Relaxed structures from a DFT study of interstitial H in amorphous In-Ga-Zn oxide (In:Ga:Zn = 2:1:1)

They can include metastable forms and reference structures, such as a clean host or a free molecule. Learned potentials proposed many of the starting structures, and made any amorphous part.

A periodic cell (Ga18HIn36O99Zn18, charge +1), relaxed in HSE06:
172
Lattice="13.1901 0 0 0 13.1901 0 0 0 13.1901" pbc="T T T"
O 13.004 12.927 0.042
O 1.956 1.409 0.074
O 6.52 4.092 0.061
In 7.022 2.079 0.205
O 4.385 6.513 0.243
O 11.043 1.884 0.304
H 11.227 5.966 0.315
O 1.275 10.324 0.337
O 2.855 4.29 0.425
Ga 9.086 4.859 0.528
O 10.071 11.44 0.454
In 5.697 11.57 0.596
O 11.027 5.089 0.674
In 9.803 9.498 0.69
Zn 4.752 4.512 0.804
O 4.775 2.302 1.003
Zn 7.081 7.356 1.005
O 11.808 8.761 1.099
O 4.222 10.12 1.085
Ga 1.942 2.948 1.166
O 0.102 3.349 1.171
O 8.666 3.224 1.291
O 2.003 7.111 1.456
In 3.871 8.139 1.577
Zn 12.413 1.594 1.658
In 0.568 11.832 1.682
Zn 9.827 1.809 1.937
O 8.195 5.817 1.882
O 8.507 8.509 1.952
O 4.47 12.853 2.018
O 7.122 1.083 2.094
O 7.141 11.33 2.114
Ga 5.285 1.252 2.408
O 5.819 7.916 2.5
In 12.008 4.575 2.637
O 9.776 0.064 2.745
O 5.488 4.67 2.838
Zn 6.942 9.548 2.837
Ga 8.01 12.786 2.834
O 13.138 0.355 2.9
O 2.444 2.51 2.858
In 7.434 4.043 2.86
Ga 12.049 9.085 2.948
O 12.289 10.897 2.897
O 11.2 2.739 3.014
O 2.01 11.328 3.01
In 9.097 7.033 3.428
Ga 3.6 12.077 3.429
In 1.697 6.737 3.471
O 3.132 8.302 3.539
O 0.529 4.981 3.689
O 10.812 5.909 3.668
O 13.188 7.966 3.821
In 11.431 12.58 3.926
Zn 1.377 1.323 3.967
O 5.199 2.021 4.022
In 3.798 3.615 3.986
In 5.287 6.531 3.976
O 10.508 8.59 4.009
O 4.711 10.834 4.237
O 8.302 2.962 4.326
O 3.403 5.622 4.279
O 7.578 12.955 4.648
O 2.741 0.02 4.721
O 7.406 6.588 4.748
O 7.427 9.775 4.7
Zn 10.244 2.715 4.76
Zn 1.314 11.62 4.81
Ga 3.729 9.361 4.873
Zn 9.355 9.727 5.108
In 11.865 7.103 5.213
O 10.351 11.319 5.307
O 10.718 0.89 5.419
In 6.77 1.912 5.361
O 0.621 2.149 5.522
In 6.259 11.458 5.543
In 0.319 4.152 5.615
O 4.809 7.925 5.564
O 12.921 12.258 5.636
O 2.356 10.24 5.723
O 3.212 2.963 5.907
O 11.461 3.741 5.912
O 6.001 3.835 6.166
In 6.917 8.415 6.238
In 9.195 12.902 6.211
O 5.343 0.11 6.325
Zn 12.453 1.07 6.348
O 0.253 6.095 6.312
Zn 7.354 5.28 6.451
In 3.377 0.887 6.562
O 10.421 6.477 6.586
O 12.122 8.724 6.795
In 11.909 10.819 6.797
O 8.857 9.059 6.948
O 7.873 1.285 7.02
O 5.571 9.997 6.978
Ga 4.406 3.73 7.092
O 8.779 4.163 7.097
Ga 10.519 4.738 7.11
O 7.701 11.737 7.179
O 6.514 6.799 7.488
In 4.249 7.207 7.459
Zn 0.514 7.574 7.539
In 2.15 10.507 7.699
Zn 10.248 7.923 7.789
O 2.346 8.245 7.792
O 10.443 11.934 7.95
O 3.9 5.24 7.994
O 2.508 12.716 7.963
In 6.447 0.001 8.081
O 4.415 2.158 8.095
O 12.697 1.111 8.247
O 0.169 10.908 8.401
In 8.263 2.686 8.508
In 8.767 10.457 8.565
O 11.254 4.443 8.806
Zn 0.65 12.929 8.829
O 9.986 1.65 8.994
In 5.328 10.061 9.041
Zn 7.102 7.284 9.321
O 4.618 8.145 9.266
O 10.569 9.282 9.309
Ga 10.105 13.07 9.371
In 11.881 2.537 9.46
O 9.078 6.977 9.461
O 3.126 10.411 9.508
O 6.696 1.395 9.636
O 0.372 7.867 9.567
O 7.266 9.331 9.603
O 5.453 12.082 9.572
Zn 12.526 9.657 9.707
Ga 4.971 2.163 9.842
O 8.553 12.184 9.809
O 8.1 4.147 9.857
Zn 4.2 5.296 9.927
In 2.572 8.3 10.021
In 3.319 12.42 10.156
In 9.883 5.135 10.318
O 5.104 3.766 10.616
O 5.893 6.407 10.64
Ga 10.02 8.08 10.642
O 1.279 12.78 10.645
O 3.804 1.157 10.781
O 10.968 0.159 10.998
O 3.083 6.456 10.959
Ga 13.023 6.754 10.986
O 11.211 6.73 11.105
In 7.13 12.888 11.143
O 13.165 2.197 11.161
O 10.719 3.31 11.241
In 6.852 4.738 11.345
Zn 7.39 9.412 11.62
O 12.25 10.046 11.618
O 0.4 5.189 11.761
Ga 0.783 0.748 11.946
Ga 10.152 1.632 11.92
Ga 4.858 7.442 11.87
O 3.524 8.891 11.855
O 8.391 1.281 12.038
O 9.21 8.838 12.038
O 8.735 5.511 12.111
O 0.778 7.758 12.209
O 6.849 11.126 12.166
In 11.481 11.842 12.318
O 3.62 11.989 12.301
In 12.415 3.644 12.479
O 5.938 0.367 12.749
O 6.35 8.208 12.684
In 3.912 0.894 12.842
In 2.141 6.081 12.846
Ga 3.028 10.355 12.877
Ga 13.146 9.142 12.998

A periodic cell (Ga18HIn36O99Zn18, charge -1), relaxed in r2SCAN:
172
Lattice="13.1901 0 0 0 13.1901 0 0 0 13.1901" pbc="T T T"
O 1.978 1.353 0.117
O 12.992 12.936 0.063
In 7.054 2.124 0.247
O 4.359 6.501 0.252
O 1.321 10.338 0.318
O 10.946 1.804 0.408
O 2.863 4.248 0.447
O 10.001 11.487 0.446
Ga 9.288 4.854 0.507
In 5.754 11.549 0.62
O 11.105 4.939 0.744
In 9.813 9.524 0.691
Zn 4.761 4.474 0.823
Zn 7.166 7.341 0.958
O 4.789 2.287 1.067
O 11.831 8.804 1.132
O 4.251 10.103 1.056
Ga 1.938 2.905 1.184
O 0.12 3.27 1.232
O 8.613 3.274 1.33
O 1.995 7.1 1.511
In 3.894 8.124 1.607
Zn 12.348 1.57 1.711
O 8.294 5.885 1.738
In 0.594 11.844 1.681
O 8.528 8.552 1.974
O 4.485 12.831 1.988
O 7.175 0.991 2.074
Zn 9.757 1.882 2.084
O 7.199 11.275 2.141
Ga 5.361 1.201 2.42
O 5.876 7.88 2.481
In 12.025 4.569 2.616
O 9.834 0.064 2.799
O 5.546 4.59 2.761
Ga 8.087 12.735 2.836
O 13.158 0.347 2.926
O 2.428 2.459 2.877
Zn 6.94 9.51 2.878
O 12.304 10.904 2.901
In 7.576 4.253 3.005
Ga 12.068 9.095 2.989
O 2.039 11.285 2.993
O 11.229 2.716 3.127
In 9.176 7.019 3.339
Ga 3.61 12.083 3.415
O 3.154 8.397 3.529
In 1.753 6.792 3.583
O 0.523 5.031 3.772
O 10.801 5.821 3.762
In 3.857 3.577 3.881
In 5.393 6.46 3.944
O 13.186 7.984 3.905
Zn 1.358 1.291 3.994
O 5.188 1.923 4.048
O 10.517 8.575 4.036
In 11.482 12.578 4.004
O 3.494 5.594 4.135
O 4.79 10.85 4.147
O 8.356 2.831 4.263
O 7.519 6.045 4.437
O 7.607 12.929 4.647
O 2.737 13.182 4.708
O 7.402 9.682 4.757
Zn 1.325 11.523 4.788
Zn 10.231 2.734 4.851
Ga 3.85 9.389 4.864
Zn 9.326 9.677 5.149
In 11.829 7.054 5.245
In 6.799 1.868 5.348
O 10.317 11.286 5.319
O 10.732 0.879 5.478
O 4.946 7.915 5.495
In 6.261 11.487 5.521
O 0.739 2.087 5.632
O 12.953 12.126 5.631
In 0.439 4.131 5.658
O 2.487 10.272 5.738
O 3.235 3.041 5.831
H 2.31 7.023 5.758
O 11.6 3.545 6.07
O 6.11 3.761 6.226
O 5.313 0.121 6.315
In 9.195 12.877 6.253
Zn 7.551 5.204 6.384
In 3.322 0.94 6.523
Zn 12.322 1.405 6.451
O 0.032 5.987 6.527
In 6.802 8.515 6.455
O 10.339 6.407 6.598
In 11.859 10.806 6.835
O 8.941 3.979 6.949
O 11.96 8.69 6.856
O 5.437 10.093 6.947
O 7.866 1.231 7.044
Ga 4.449 3.753 7.042
O 8.842 9.088 7.007
In 3.551 7.201 7.05
Ga 10.635 4.691 7.151
O 7.664 11.701 7.196
O 6.883 6.711 7.388
Zn 0.263 7.551 7.658
In 2.068 10.596 7.698
O 3.865 5.283 7.836
Zn 10.169 7.876 7.814
O 1.96 8.454 7.906
O 10.416 11.976 7.969
O 2.461 12.768 7.978
O 4.333 2.173 8.057
In 6.394 13.173 8.09
O 12.685 1.196 8.31
In 8.233 2.7 8.48
O 0.09 10.972 8.465
In 8.738 10.472 8.627
O 4.408 7.991 8.842
Zn 0.601 12.976 8.843
O 11.293 4.481 8.883
O 9.972 1.692 9.008
In 5.182 9.961 9.025
Zn 7.177 7.216 9.226
O 10.536 9.37 9.376
Ga 10.082 13.115 9.393
O 9.144 7.034 9.464
O 3.101 10.44 9.511
O 6.647 1.435 9.619
In 11.865 2.566 9.591
O 7.151 9.294 9.565
O 5.435 12.042 9.586
O 8.071 4.307 9.681
Zn 4.323 5.595 9.682
O 0.207 7.848 9.655
Ga 4.925 2.253 9.797
Zn 12.497 9.684 9.757
O 8.531 12.216 9.83
In 2.503 8.294 10.006
In 3.317 12.472 10.148
O 5.105 3.938 10.343
In 9.884 5.164 10.349
O 5.934 6.546 10.6
Ga 10.05 8.125 10.69
O 1.266 12.847 10.653
O 3.836 1.217 10.806
O 10.973 0.196 11.01
O 3.144 6.496 10.963
Ga 12.979 6.757 11.104
In 7.071 12.914 11.136
O 11.174 6.75 11.196
O 13.129 2.265 11.302
O 10.659 3.311 11.301
In 6.833 4.765 11.257
Zn 7.328 9.383 11.585
O 3.629 8.959 11.736
O 12.223 10.039 11.677
O 0.431 5.194 11.8
Ga 4.846 7.439 11.899
Ga 0.77 0.787 11.988
O 8.353 1.318 11.995
Ga 10.124 1.629 11.996
O 8.71 5.442 12.098
O 9.148 8.841 12.057
O 0.855 7.8 12.218
O 6.871 11.116 12.155
In 11.459 11.868 12.341
O 3.623 12.005 12.273
In 12.322 3.761 12.611
O 6.325 8.229 12.732
O 5.96 0.359 12.794
Ga 3.074 10.357 12.839
In 3.941 0.886 12.877
In 2.163 6.062 12.876
Ga 13.175 9.147 13.038
O 6.394 4.046 13.087

A periodic cell (Ga18HIn36O99Zn18, charge -1), relaxed in HSE06:
172
Lattice="13.1901 0 0 0 13.1901 0 0 0 13.1901" pbc="T T T"
O 1.994 1.375 0.094
O 13.028 12.911 0.052
In 7.055 2.113 0.238
O 4.352 6.517 0.241
O 1.326 10.332 0.337
O 10.937 1.745 0.419
O 2.862 4.261 0.438
Ga 9.282 4.843 0.506
O 10.019 11.452 0.459
In 5.757 11.554 0.634
O 11.101 4.92 0.73
In 9.825 9.498 0.682
Zn 4.761 4.466 0.816
Zn 7.159 7.343 0.962
O 4.267 10.088 1.031
O 4.789 2.267 1.053
O 11.829 8.811 1.14
Ga 1.945 2.913 1.175
O 0.123 3.275 1.216
O 8.599 3.272 1.33
O 2.019 7.091 1.514
In 3.894 8.125 1.606
Zn 12.348 1.599 1.735
O 8.302 5.878 1.741
In 0.592 11.845 1.694
O 8.537 8.54 1.966
O 4.503 12.823 2.01
O 7.183 0.982 2.059
Zn 9.75 1.867 2.065
O 7.193 11.277 2.148
Ga 5.373 1.201 2.41
O 5.868 7.877 2.48
In 12.007 4.59 2.598
O 9.831 0.058 2.823
O 5.544 4.591 2.759
Ga 8.086 12.733 2.843
O 13.155 0.349 2.93
O 2.433 2.481 2.871
Zn 6.959 9.504 2.878
O 12.312 10.905 2.906
In 7.564 4.258 2.998
Ga 12.066 9.098 2.994
O 2.047 11.311 2.994
O 11.212 2.744 3.104
In 9.173 7.015 3.334
Ga 3.614 12.096 3.435
O 3.154 8.388 3.528
In 1.75 6.791 3.569
O 0.497 5.055 3.746
O 10.809 5.85 3.749
In 3.863 3.569 3.896
In 5.379 6.462 3.937
O 13.185 7.989 3.905
Zn 1.367 1.311 4.003
O 5.219 1.936 4.031
O 10.508 8.578 4.03
In 11.487 12.574 4.012
O 3.494 5.584 4.127
O 4.777 10.859 4.178
O 8.339 2.86 4.271
O 7.507 6.054 4.419
O 2.739 0.004 4.72
O 7.609 12.925 4.652
Zn 10.225 2.724 4.825
O 7.41 9.686 4.757
Zn 1.333 11.511 4.791
Ga 3.84 9.383 4.863
In 11.822 7.078 5.245
Zn 9.335 9.688 5.157
O 10.319 11.299 5.333
In 6.802 1.886 5.354
O 10.733 0.88 5.482
O 4.945 7.92 5.491
In 6.274 11.488 5.522
O 0.69 2.162 5.586
In 0.367 4.176 5.627
O 12.949 12.099 5.619
O 3.268 2.985 5.83
H 2.339 7.018 5.777
O 2.493 10.27 5.755
O 11.553 3.57 6.064
O 6.09 3.763 6.216
In 9.198 12.884 6.249
O 5.335 0.112 6.321
Zn 7.512 5.205 6.383
In 6.803 8.521 6.437
In 3.365 0.913 6.533
Zn 12.309 1.465 6.455
O 0.031 6.015 6.505
O 10.356 6.416 6.605
In 11.86 10.818 6.842
O 11.963 8.711 6.851
O 5.477 10.098 6.947
O 7.87 1.24 7.038
Ga 4.44 3.737 7.048
O 8.904 4.005 6.993
O 8.832 9.097 7.009
In 3.574 7.193 7.063
Ga 10.599 4.699 7.163
O 7.68 11.716 7.199
O 6.879 6.735 7.377
Zn 0.267 7.574 7.657
In 2.061 10.593 7.706
O 3.87 5.273 7.842
Zn 10.148 7.878 7.816
O 1.974 8.454 7.91
O 10.414 11.972 7.981
O 2.472 12.762 7.965
O 4.347 2.163 8.064
In 6.411 13.169 8.089
O 12.704 1.234 8.305
In 8.252 2.684 8.493
O 0.093 10.976 8.461
In 8.734 10.47 8.623
O 4.42 8.015 8.831
Zn 0.621 13.004 8.825
O 11.263 4.459 8.889
O 9.975 1.67 9.029
In 5.193 9.975 9.005
Zn 7.146 7.228 9.224
O 10.524 9.351 9.378
Ga 10.075 13.095 9.411
O 9.118 7.013 9.472
O 3.119 10.447 9.495
O 6.66 1.415 9.615
In 11.859 2.562 9.598
O 7.149 9.307 9.567
O 5.439 12.043 9.57
O 8.081 4.251 9.728
Zn 4.284 5.54 9.711
O 0.232 7.865 9.672
Ga 4.944 2.235 9.797
Zn 12.489 9.689 9.767
O 8.53 12.193 9.845
In 2.53 8.296 9.984
In 3.323 12.463 10.148
O 5.111 3.913 10.355
In 9.873 5.149 10.358
O 5.909 6.524 10.592
O 1.287 12.879 10.632
Ga 10.03 8.103 10.681
O 3.863 1.194 10.8
O 10.96 0.174 11.027
O 3.122 6.5 10.954
Ga 12.981 6.762 11.105
In 7.075 12.903 11.142
O 11.175 6.738 11.158
O 13.114 2.255 11.305
O 10.668 3.301 11.318
In 6.828 4.767 11.258
Zn 7.337 9.397 11.593
O 3.607 8.953 11.731
O 12.235 10.066 11.689
O 0.434 5.196 11.789
Ga 4.843 7.442 11.891
Ga 0.78 0.788 11.984
O 8.355 1.302 12.006
Ga 10.127 1.621 12.001
O 8.706 5.432 12.102
O 9.159 8.837 12.054
O 6.855 11.121 12.165
O 0.814 7.776 12.264
O 3.605 12.005 12.271
In 11.465 11.877 12.373
In 12.34 3.768 12.599
O 6.337 8.206 12.705
O 5.959 0.351 12.793
Ga 3.071 10.355 12.838
In 3.945 0.88 12.863
In 2.162 6.07 12.875
Ga 13.171 9.159 13.045
O 6.388 4.021 13.069

A periodic cell (Ga18HIn36O99Zn18, charge -1), relaxed in r2SCAN:
172
Lattice="13.1901 0 0 0 13.1901 0 0 0 13.1901" pbc="T T T"
O 12.971 12.899 -0.001
O 1.958 1.319 0.087
O 6.493 4.099 0.137
In 7.045 2.07 0.169
O 11.041 1.811 0.291
O 2.865 4.22 0.332
O 4.344 6.509 0.261
O 1.26 10.303 0.297
O 9.924 11.495 0.329
Ga 9.376 4.894 0.541
In 5.678 11.529 0.549
In 9.721 9.544 0.663
Zn 4.714 4.505 0.79
O 11.181 4.954 0.759
O 4.77 2.282 0.982
Zn 7.09 7.322 1.005
O 11.749 8.862 1.018
Ga 1.973 2.892 1.136
O 4.19 10.072 1.115
O 8.716 3.215 1.184
O 0.166 3.28 1.173
Zn 12.421 1.584 1.623
O 1.972 6.944 1.585
In 0.556 11.828 1.637
In 3.781 8.079 1.657
O 8.265 5.83 1.821
Zn 9.841 1.824 1.921
O 8.461 8.534 1.95
O 4.467 12.822 1.969
O 7.106 1.097 2.084
O 7.133 11.319 2.082
Ga 5.258 1.235 2.395
O 5.794 7.889 2.504
O 9.754 0.065 2.717
In 7.435 4.035 2.671
In 12.064 4.547 2.664
O 2.516 2.433 2.818
O 5.474 4.665 2.808
Zn 6.872 9.543 2.832
O 12.228 10.937 2.838
Ga 7.99 12.787 2.81
O 13.149 0.34 2.859
Ga 12.007 9.123 2.868
O 11.234 2.672 3.022
O 1.991 11.247 2.96
In 9.12 7.019 3.397
Ga 3.59 12.008 3.363
O 3.052 8.271 3.612
O 10.808 5.87 3.727
In 1.627 6.663 3.71
O 13.135 7.985 3.678
O 0.588 4.782 3.813
Zn 1.358 1.313 3.907
In 11.418 12.626 3.91
O 5.182 2.001 4.013
In 3.787 3.613 3.967
In 5.324 6.49 4.004
O 10.484 8.618 3.966
O 8.337 3.034 4.225
O 4.723 10.775 4.172
O 3.45 5.602 4.392
O 7.545 12.989 4.626
O 2.737 13.157 4.625
Zn 10.277 2.767 4.738
O 7.405 9.814 4.683
O 7.436 6.626 4.761
Zn 1.296 11.621 4.753
Ga 3.728 9.344 4.892
Zn 9.333 9.753 5.051
In 11.876 7.142 5.158
In 6.82 2.006 5.268
O 10.303 11.354 5.264
O 10.7 0.924 5.425
In 6.216 11.481 5.534
O 0.761 1.959 5.576
O 4.839 7.925 5.56
O 12.91 12.246 5.586
O 2.355 10.269 5.698
O 3.247 2.976 5.909
O 11.538 3.713 5.908
In 0.496 4.106 5.88
O 0.522 6.412 5.958
O 6.019 3.897 6.105
In 6.928 8.433 6.231
In 9.157 12.937 6.205
O 5.206 0.057 6.278
Zn 12.451 1.097 6.345
Zn 7.399 5.309 6.423
In 3.239 0.911 6.475
O 10.519 6.473 6.618
O 12.107 8.765 6.766
In 11.886 10.843 6.758
O 8.873 9.089 6.914
O 7.806 1.343 6.98
O 8.807 4.161 7.039
O 5.537 10.003 6.967
Ga 4.455 3.725 7.087
Ga 10.565 4.71 7.08
O 7.642 11.803 7.208
Zn 0.578 7.653 7.422
O 6.539 6.799 7.486
In 4.278 7.189 7.459
H 0.871 4.042 7.605
In 2.163 10.543 7.679
Zn 10.27 7.947 7.762
O 2.405 8.288 7.77
O 10.426 11.965 7.892
In 6.305 0.117 8.016
O 3.979 5.219 8.036
O 2.471 12.748 7.955
O 4.532 2.138 8.083
O 12.557 1.012 8.275
O 0.167 10.921 8.378
In 8.25 2.721 8.499
In 8.763 10.498 8.546
O 11.243 4.461 8.8
Zn 0.613 12.921 8.83
O 9.976 1.697 8.968
In 5.327 10.082 9.043
Zn 7.093 7.273 9.328
O 4.648 8.141 9.275
O 10.575 9.313 9.262
Ga 10.171 13.117 9.323
O 9.058 7.011 9.436
In 11.928 2.581 9.465
O 0.402 7.877 9.501
O 3.129 10.43 9.505
O 6.727 1.405 9.645
O 7.267 9.337 9.572
Zn 12.536 9.645 9.647
O 5.452 12.12 9.559
O 8.05 4.231 9.81
Ga 5.004 2.191 9.866
O 8.683 12.151 9.878
Zn 4.24 5.29 9.967
In 2.578 8.298 10.009
In 3.31 12.442 10.146
In 9.882 5.162 10.301
Ga 10.033 8.111 10.601
O 1.27 12.808 10.638
O 5.133 3.766 10.7
O 5.914 6.408 10.675
O 3.802 1.181 10.767
O 11.045 0.216 10.945
Ga 13.05 6.758 10.942
O 3.11 6.458 10.977
O 11.241 6.767 10.979
In 7.16 12.867 11.094
O 13.164 2.272 11.211
O 10.704 3.331 11.225
In 6.905 4.759 11.426
O 12.228 10.053 11.546
Zn 7.369 9.362 11.582
O 0.438 5.196 11.702
O 3.548 8.906 11.829
Ga 0.74 0.777 11.94
Ga 10.172 1.65 11.895
Ga 4.839 7.437 11.893
O 8.407 1.276 11.986
O 9.191 8.831 12
O 8.793 5.492 12.137
O 6.799 11.079 12.092
O 0.806 7.784 12.173
In 11.424 11.849 12.263
O 3.65 11.954 12.297
In 12.35 3.766 12.557
O 5.963 0.348 12.713
O 6.345 8.201 12.707
In 3.924 0.869 12.83
In 2.105 6.059 12.879
Ga 13.105 9.151 12.935
Ga 3.022 10.327 12.882

A periodic cell (Ga18HIn36O99Zn18, charge -1), relaxed in HSE06:
172
Lattice="13.1901 0 0 0 13.1901 0 0 0 13.1901" pbc="T T T"
O 1.981 1.348 0.061
O 6.473 4.071 0.071
In 7.044 2.071 0.173
O 11.014 1.743 0.31
O 2.864 4.242 0.347
O 4.347 6.521 0.256
O 1.273 10.303 0.319
O 9.954 11.455 0.35
Ga 9.352 4.877 0.538
In 9.747 9.509 0.647
In 5.681 11.536 0.566
O 11.16 4.926 0.748
Zn 4.724 4.503 0.786
O 4.774 2.269 0.986
Zn 7.082 7.321 0.998
O 11.76 8.863 1.032
Ga 1.973 2.903 1.129
O 4.207 10.062 1.091
O 8.683 3.216 1.206
O 0.162 3.279 1.157
O 1.988 6.967 1.563
Zn 12.406 1.612 1.652
In 3.791 8.087 1.65
In 0.559 11.829 1.651
O 8.261 5.819 1.827
Zn 9.82 1.808 1.922
O 8.473 8.521 1.932
O 4.484 12.819 1.997
O 7.122 1.076 2.071
O 7.124 11.316 2.092
Ga 5.285 1.23 2.391
O 5.79 7.886 2.502
O 9.757 0.049 2.74
In 7.454 4.044 2.716
In 12.031 4.565 2.652
O 2.514 2.457 2.811
O 5.5 4.66 2.81
Zn 6.901 9.532 2.827
Ga 7.996 12.774 2.815
O 13.142 0.337 2.856
Ga 12.005 9.126 2.88
O 12.247 10.934 2.853
O 11.206 2.699 3.007
O 2.001 11.294 2.974
In 9.11 7.027 3.388
Ga 3.597 12.037 3.395
O 3.053 8.274 3.6
O 10.792 5.894 3.709
In 1.623 6.672 3.659
O 13.132 7.987 3.685
O 0.534 4.848 3.792
Zn 1.369 1.327 3.91
In 11.429 12.618 3.915
O 5.212 2.002 4.006
In 3.803 3.597 3.964
In 5.315 6.492 3.99
O 10.476 8.617 3.962
O 4.71 10.793 4.205
O 8.322 3.022 4.252
O 3.45 5.591 4.33
O 7.551 12.968 4.628
Zn 10.284 2.756 4.741
O 7.422 6.621 4.746
O 7.413 9.796 4.683
O 2.75 13.178 4.665
Zn 1.309 11.63 4.774
Ga 3.716 9.345 4.884
In 11.873 7.133 5.15
Zn 9.345 9.752 5.072
In 6.814 1.998 5.298
O 10.321 11.351 5.277
O 10.7 0.912 5.422
O 0.651 2.046 5.48
In 6.236 11.466 5.531
O 4.822 7.922 5.554
O 12.912 12.249 5.596
O 2.36 10.27 5.717
O 3.26 2.931 5.884
O 11.495 3.755 5.905
In 0.438 4.139 5.859
O 0.486 6.42 5.976
O 6.002 3.876 6.124
In 6.925 8.425 6.221
In 9.168 12.927 6.187
O 5.272 0.051 6.311
Zn 12.456 1.112 6.344
Zn 7.367 5.301 6.432
In 3.331 0.887 6.507
O 10.532 6.484 6.626
O 12.094 8.792 6.77
In 11.893 10.863 6.775
O 8.86 9.081 6.922
O 7.833 1.33 6.983
O 5.572 9.996 6.964
Ga 4.418 3.725 7.079
O 8.785 4.176 7.069
Ga 10.539 4.729 7.098
O 7.677 11.78 7.183
In 4.268 7.201 7.448
Zn 0.567 7.658 7.432
O 6.525 6.81 7.474
H 0.896 4.073 7.56
Zn 10.297 7.976 7.745
In 2.155 10.546 7.69
O 2.397 8.294 7.778
O 10.426 11.957 7.914
O 2.495 12.741 7.948
In 6.387 0.059 8.038
O 3.96 5.237 8.003
O 4.48 2.148 8.077
O 12.6 1.054 8.269
O 0.173 10.93 8.385
In 8.269 2.708 8.499
In 8.762 10.484 8.545
O 11.217 4.438 8.812
Zn 0.641 12.946 8.822
O 9.982 1.681 8.984
In 5.33 10.074 9.026
Zn 7.085 7.28 9.319
O 4.643 8.146 9.255
O 10.564 9.306 9.278
Ga 10.137 13.102 9.339
In 11.918 2.574 9.473
O 9.043 6.985 9.452
O 0.411 7.892 9.527
O 3.142 10.434 9.492
O 6.721 1.396 9.622
O 7.263 9.345 9.577
O 5.462 12.098 9.552
Zn 12.531 9.658 9.67
Ga 5.003 2.181 9.836
O 8.072 4.183 9.834
O 8.616 12.17 9.831
Zn 4.217 5.295 9.945
In 2.588 8.299 9.998
In 3.328 12.433 10.149
In 9.875 5.147 10.318
O 5.133 3.77 10.63
Ga 10.016 8.086 10.595
O 1.303 12.839 10.626
O 5.899 6.407 10.663
O 3.841 1.158 10.767
O 11.002 0.181 10.961
O 3.099 6.465 10.971
O 11.24 6.756 10.961
Ga 13.047 6.765 10.956
In 7.151 12.871 11.116
O 13.141 2.258 11.218
O 10.708 3.318 11.249
In 6.889 4.756 11.389
Zn 7.373 9.382 11.592
O 12.245 10.079 11.571
O 0.437 5.2 11.709
O 3.537 8.906 11.816
Ga 0.757 0.781 11.94
Ga 10.165 1.638 11.906
Ga 4.837 7.438 11.887
O 8.396 1.276 11.989
O 9.196 8.825 11.995
O 8.777 5.473 12.137
O 6.812 11.097 12.121
O 0.782 7.772 12.204
In 11.44 11.861 12.301
O 3.647 11.958 12.299
In 12.359 3.771 12.549
O 5.962 0.347 12.728
O 6.349 8.19 12.686
In 3.933 0.871 12.823
In 2.111 6.068 12.873
Ga 13.116 9.162 12.95
Ga 3.027 10.328 12.877
O 13.013 12.88 13.18
